Relaxed structures: R-3c GaBO3(10-11) on P42/ncm AuBr(001)

4 cells of GaBO3(10-11) on 5 of AuBr(001), with [10-1-2] along [120]; the film is strained by +2.3% and −4.5% in the plane and +0.6% along its normal. The learned potential PET-MAD placed the film on the substrate, for up to three pairs of terminations. DFT then relaxed up to 6 Å on each side of the interface, with the rest of the substrate held and the rest of the film rigid, and the same atoms of each slab alone.

The interface (30 Au, 36 B, 30 Br, 36 Ga and 108 O atoms), relaxed in r2SCAN+rVV10:
240
Lattice="4.1836 8.3673 0 -8.3673 4.1836 0 0 0 50.4" pbc="T T F"
Br 0.002 2.089 6.99
Br -4.181 6.273 6.99
Br 0.002 6.273 6.99
Br -4.181 10.457 6.99
Br 0.002 10.457 6.99
Au -5.226 3.131 8.985
Au -1.042 3.131 8.985
Au -7.319 5.225 8.982
Au -3.136 5.225 8.982
Au 1.048 5.225 8.982
Au -5.226 7.314 8.985
Au -1.042 7.314 8.985
Au 3.141 7.314 8.985
Au -3.136 9.409 8.982
Au 1.048 9.409 8.982
Br -6.273 4.176 10.969
Br -2.089 4.176 10.969
Br -6.273 8.36 10.969
Br -2.089 8.36 10.969
Br 2.095 8.36 10.969
Br -4.184 2.092 13.271
Br 0 2.092 13.271
Br -4.184 6.276 13.271
Br 0 6.276 13.271
Br -4.184 10.459 13.271
Au -1.046 1.046 15.257
Au -3.138 3.138 15.257
Au 1.046 3.138 15.257
Au -5.23 5.23 15.257
Au -1.046 5.23 15.257
Au -3.138 7.321 15.257
Au 1.046 7.321 15.257
Au -5.23 9.413 15.257
Au -1.046 9.413 15.257
Au -3.138 11.505 15.257
Br -6.276 4.184 17.243
Br -2.092 4.184 17.243
Br 2.092 4.184 17.243
Br -2.092 8.367 17.243
Br 2.092 8.367 17.243
Br 0.05 2.043 19.49
Br -0.068 6.314 19.478
Br -4.158 6.213 19.58
Br 0.027 10.437 19.636
Br -4.167 10.475 19.619
Au 1.009 5.248 21.419
Au -0.983 3.06 21.486
Au -7.308 5.192 21.514
Au -5.246 7.318 21.498
Au -1.076 7.304 21.523
Au -5.22 3.129 21.606
Au -3.087 5.182 21.564
Au 3.13 7.317 21.605
Au -3.122 9.387 21.585
Au 1.047 9.358 21.618
Br 2.085 4.302 23.413
Br -2.084 3.945 23.506
Br -6.316 4.202 23.561
Br -2.12 8.258 23.552
Br 2.047 8.29 23.623
O 0.271 2.658 25.686
O -3.893 4.781 25.719
Ga -0.781 4.11 26.081
O -0.847 5.96 26.07
O -5.027 8.023 26.085
Ga -4.96 6.188 26.171
O 1.559 6.089 26.582
O -2.626 8.189 26.613
B 0.59 1.878 26.745
O -2.36 3.268 26.717
O -6.551 5.354 26.715
B -3.576 3.978 26.765
B 0.273 6.398 26.828
B -3.915 8.485 26.851
O 0.24 9.732 27.595
O -3.945 11.818 27.596
O 0.157 4.339 27.775
Ga 2.125 4.836 27.819
O -4.015 6.44 27.813
Ga -2.037 6.919 27.821
Ga -2.146 1.645 27.923
O -0.185 1.83 27.908
Ga -6.334 3.732 27.932
O -4.369 3.928 27.915
O -0.149 7.092 27.97
O -4.349 9.186 27.977
O 2.343 8.23 28.639
O -1.843 10.322 28.642
O -1.884 5.112 28.731
O -6.07 7.203 28.738
B 3.622 7.651 28.673
B -0.56 9.746 28.671
B -0.649 4.492 28.852
B -4.835 6.59 28.879
O 1.774 5.718 29.534
O -2.407 7.808 29.535
O -2.381 2.615 29.559
O -6.566 4.707 29.563
Ga 0.803 2.231 29.72
Ga -3.375 4.323 29.722
Ga 0.837 7.475 29.66
Ga -3.347 9.564 29.663
O -0.132 9.188 29.889
O -4.317 11.276 29.892
O -0.18 3.93 30.006
O -4.369 6.017 30.025
O -0.679 1.365 30.655
B -1.901 2.009 30.699
O -4.861 3.457 30.656
B -6.083 4.101 30.701
B 2.28 5.145 30.683
O -0.67 6.608 30.659
B -1.902 7.237 30.684
O -4.855 8.7 30.659
O -2.429 4.645 31.447
O -6.612 6.737 31.447
O 1.755 7.783 31.447
O -2.429 9.875 31.447
Ga -0.452 4.915 31.64
Ga -4.636 7.007 31.64
Ga 3.732 8.053 31.64
Ga -0.452 10.145 31.64
O -2.659 2.047 31.833
O -6.843 4.139 31.833
O 1.524 5.185 31.833
O -2.659 7.277 31.833
B 1.001 2.599 32.6
O -0.238 3.218 32.599
B -3.182 4.691 32.6
O -4.422 5.31 32.599
B 1.001 7.828 32.6
O -0.238 8.448 32.599
B -3.182 9.92 32.6
O -4.422 10.539 32.599
O -0.756 0.626 33.364
O -4.94 2.718 33.364
O -0.756 5.856 33.364
O -4.94 7.948 33.364
Ga -1.726 2.368 33.558
Ga -5.91 4.46 33.558
Ga 2.458 5.505 33.558
Ga -1.726 7.597 33.558
O -2.7 4.106 33.752
O -6.883 6.198 33.752
O 1.484 7.244 33.752
O -2.7 9.335 33.752
O 0.969 4.654 34.513
B -0.27 5.274 34.515
O -3.215 6.746 34.513
B -4.454 7.366 34.515
B 3.914 8.412 34.515
O 0.969 9.883 34.513
B -0.27 10.504 34.515
O -3.215 11.975 34.513
O -0.793 2.687 35.283
O -4.976 4.779 35.283
O -0.793 7.917 35.283
O -4.976 10.009 35.283
Ga 1.184 2.958 35.475
Ga -3 5.049 35.475
Ga 1.184 8.187 35.475
Ga -3 10.279 35.475
O -1.024 5.319 35.668
O -5.207 7.411 35.668
O 3.16 8.457 35.668
O -1.024 10.548 35.668
B -1.546 2.732 36.435
O -2.786 3.352 36.434
B -5.73 4.824 36.435
O -6.97 5.444 36.434
B 2.637 5.87 36.435
O 1.398 6.49 36.434
B -1.547 7.962 36.435
O -2.786 8.581 36.434
O 0.88 3.898 37.199
O -3.304 5.99 37.199
O 0.88 9.128 37.199
O -3.304 11.219 37.199
Ga -0.09 0.41 37.394
Ga -4.274 2.502 37.394
Ga -0.09 5.639 37.394
Ga -4.274 7.731 37.394
O -1.064 2.148 37.587
O -5.247 4.24 37.587
O -1.064 7.378 37.587
O -5.247 9.469 37.587
B 1.366 3.318 38.335
B -2.817 5.41 38.335
O -1.568 4.817 38.389
O -5.751 6.909 38.389
O 2.617 7.952 38.384
B 1.375 8.556 38.351
O -1.567 10.044 38.384
B -2.809 10.648 38.351
O -3.32 2.894 39.01
O -7.504 4.986 39.01
O 0.868 5.965 39.138
O -3.315 8.056 39.138
Ga -1.361 3.109 39.3
Ga -5.545 5.201 39.3
Ga 2.815 6.216 39.381
Ga -1.368 8.308 39.381
O 0.594 3.354 39.479
O -3.589 5.446 39.479
O 0.606 8.618 39.496
O -3.578 10.71 39.496
B 0.128 0.834 40.162
B -4.056 2.926 40.162
O -1.098 1.463 40.305
O -5.282 3.555 40.305
B 0.169 5.973 40.358
O -1.051 6.663 40.399
B -4.015 8.065 40.358
O -5.235 8.755 40.399
Ga 1.521 3.759 41.122
Ga -2.662 5.851 41.122
O 2.519 7.25 41.087
O -1.664 9.341 41.087
O -3.446 2.364 41.229
O -1.659 4.158 41.174
O -7.629 4.456 41.229
O -5.843 6.25 41.174
Ga 1.525 8.851 41.207
Ga -2.659 10.943 41.207
O 0.66 5.343 41.438
O -3.524 7.435 41.438
B 3.342 7.324 42.217
B -0.841 9.416 42.217
B -1.228 3.502 42.329
B -5.412 5.594 42.329
O 0.069 2.946 42.363
O -4.115 5.038 42.363
O 0.175 8.567 42.444
O -4.009 10.659 42.444
Ga 0.377 1.16 42.878
Ga -3.807 3.252 42.878
O 3.06 8.476 43
O -1.124 10.568 43
O -2.054 3.28 43.389
O -6.237 5.371 43.389

The strained slab of R-3c GaBO3(10-11) alone (36 B, 36 Ga and 108 O atoms), relaxed in r2SCAN+rVV10:
180
Lattice="4.1836 8.3673 0 -8.3673 4.1836 0 0 0 32" pbc="T T F"
O 0.277 2.682 7.157
O -3.907 4.775 7.159
O -5.034 8.022 7.549
O -0.85 5.928 7.55
Ga -0.767 4.097 7.654
Ga -4.951 6.19 7.655
O 1.555 6.079 8.065
O -2.631 8.17 8.068
B 0.593 1.883 8.207
O -2.37 3.263 8.171
B -3.59 3.975 8.207
O -6.555 5.355 8.17
B 0.272 6.389 8.302
B -3.914 8.482 8.303
O 0.243 9.726 9.079
O -3.942 11.819 9.076
O 0.175 4.337 9.291
Ga 2.145 4.836 9.294
O -4.008 6.431 9.29
Ga -2.038 6.927 9.295
Ga -2.146 1.638 9.402
O -0.188 1.832 9.367
Ga -6.33 3.73 9.4
O -4.372 3.926 9.366
O -0.151 7.089 9.438
O -4.336 9.183 9.44
O 2.346 8.227 10.119
O -1.837 10.319 10.117
O -1.882 5.103 10.211
O -6.065 7.197 10.213
B 3.626 7.649 10.153
B -0.558 9.74 10.154
B -0.647 4.491 10.355
B -4.83 6.585 10.355
O -2.379 2.611 11.038
O -6.562 4.704 11.036
O 1.779 5.711 11.014
O -2.407 7.803 11.014
Ga 0.841 7.469 11.138
Ga -3.343 9.562 11.138
Ga 0.811 2.228 11.202
Ga -3.373 4.32 11.202
O -0.129 9.182 11.371
O -4.316 11.274 11.37
O -0.183 3.92 11.504
O -4.367 6.013 11.504
O -0.673 1.364 12.132
O -4.858 3.456 12.133
O -0.667 6.602 12.137
O -4.851 8.693 12.134
B -1.896 2.006 12.179
B -6.081 4.098 12.178
B 2.286 5.141 12.162
B -1.898 7.233 12.162
O -2.422 4.644 12.928
O -6.606 6.736 12.928
O 1.762 7.782 12.928
O -2.422 9.874 12.928
Ga -0.446 4.914 13.12
Ga -4.629 7.006 13.12
Ga 3.738 8.052 13.12
Ga -0.446 10.144 13.12
O -2.653 2.046 13.313
O -6.837 4.138 13.313
O 1.531 5.184 13.313
O -2.653 7.276 13.313
B 1.008 2.597 14.081
O -0.232 3.217 14.079
B -3.176 4.689 14.081
O -4.415 5.309 14.079
B 1.008 7.827 14.081
O -0.232 8.446 14.079
B -3.176 9.919 14.081
O -4.415 10.538 14.079
O -0.75 0.625 14.844
O -4.933 2.717 14.844
O -0.75 5.855 14.844
O -4.933 7.947 14.844
Ga -1.72 2.366 15.039
Ga -5.903 4.458 15.039
Ga 2.464 5.504 15.039
Ga -1.72 7.596 15.039
O -2.693 4.105 15.232
O -6.877 6.197 15.232
O 1.49 7.242 15.232
O -2.693 9.334 15.232
O 0.975 4.652 15.993
B -0.264 5.273 15.995
O -3.209 6.744 15.993
B -4.447 7.365 15.995
B 3.92 8.411 15.995
O 0.975 9.882 15.993
B -0.264 10.503 15.995
O -3.209 11.974 15.993
O -0.786 2.686 16.763
O -4.97 4.778 16.763
O -0.786 7.916 16.763
O -4.97 10.008 16.763
Ga 1.19 2.956 16.955
Ga -2.994 5.048 16.955
Ga 1.19 8.186 16.955
Ga -2.994 10.278 16.955
O -1.017 5.317 17.148
O -5.201 7.409 17.148
O 3.166 8.455 17.148
O -1.017 10.547 17.148
B -1.54 2.731 17.916
O -2.779 3.351 17.914
B -5.724 4.823 17.916
O -6.963 5.442 17.914
B 2.644 5.869 17.916
O 1.404 6.488 17.914
B -1.54 7.961 17.916
O -2.779 8.58 17.914
O 0.886 3.897 18.679
O -3.297 5.989 18.679
O 0.886 9.126 18.679
O -3.298 11.218 18.679
Ga -0.084 0.408 18.874
Ga -4.267 2.5 18.874
Ga -0.084 5.638 18.874
Ga -4.267 7.73 18.874
O -1.057 2.147 19.067
O -5.241 4.239 19.067
O -1.057 7.376 19.067
O -5.241 9.468 19.067
B 1.373 3.317 19.815
B -2.811 5.408 19.815
B 1.381 8.555 19.831
B -2.802 10.647 19.831
O -1.561 4.815 19.869
O -5.745 6.907 19.869
O 2.623 7.951 19.864
O -1.56 10.042 19.864
O -3.314 2.893 20.49
O -7.498 4.984 20.49
O 0.875 5.963 20.618
O -3.309 8.055 20.618
Ga -1.355 3.108 20.78
Ga -5.539 5.2 20.78
Ga 2.822 6.215 20.861
Ga -1.362 8.307 20.861
O 0.601 3.353 20.959
O -3.583 5.445 20.959
O 0.612 8.617 20.976
O -3.571 10.708 20.976
B 0.134 0.833 21.642
B -4.05 2.925 21.642
O -1.091 1.462 21.785
O -5.275 3.554 21.785
B 0.175 5.972 21.838
B -4.008 8.064 21.838
O -1.045 6.662 21.879
O -5.228 8.753 21.879
Ga 1.528 3.757 22.602
Ga -2.656 5.849 22.602
O 2.526 7.248 22.567
O -1.658 9.34 22.567
O -3.439 2.363 22.709
O -1.652 4.157 22.654
O -7.623 4.454 22.709
O -5.836 6.249 22.654
Ga 1.531 8.85 22.687
Ga -2.653 10.942 22.687
O 0.666 5.342 22.918
O -3.518 7.434 22.918
B 3.349 7.322 23.697
B -0.835 9.414 23.697
O 0.075 2.945 23.843
B -1.222 3.501 23.809
O -4.108 5.037 23.843
B -5.405 5.593 23.809
O 0.181 8.566 23.924
O -4.002 10.658 23.924
Ga 0.383 1.159 24.358
Ga -3.8 3.25 24.358
O 3.066 8.475 24.48
O -1.117 10.567 24.48
O -2.047 3.278 24.869
O -6.231 5.37 24.869
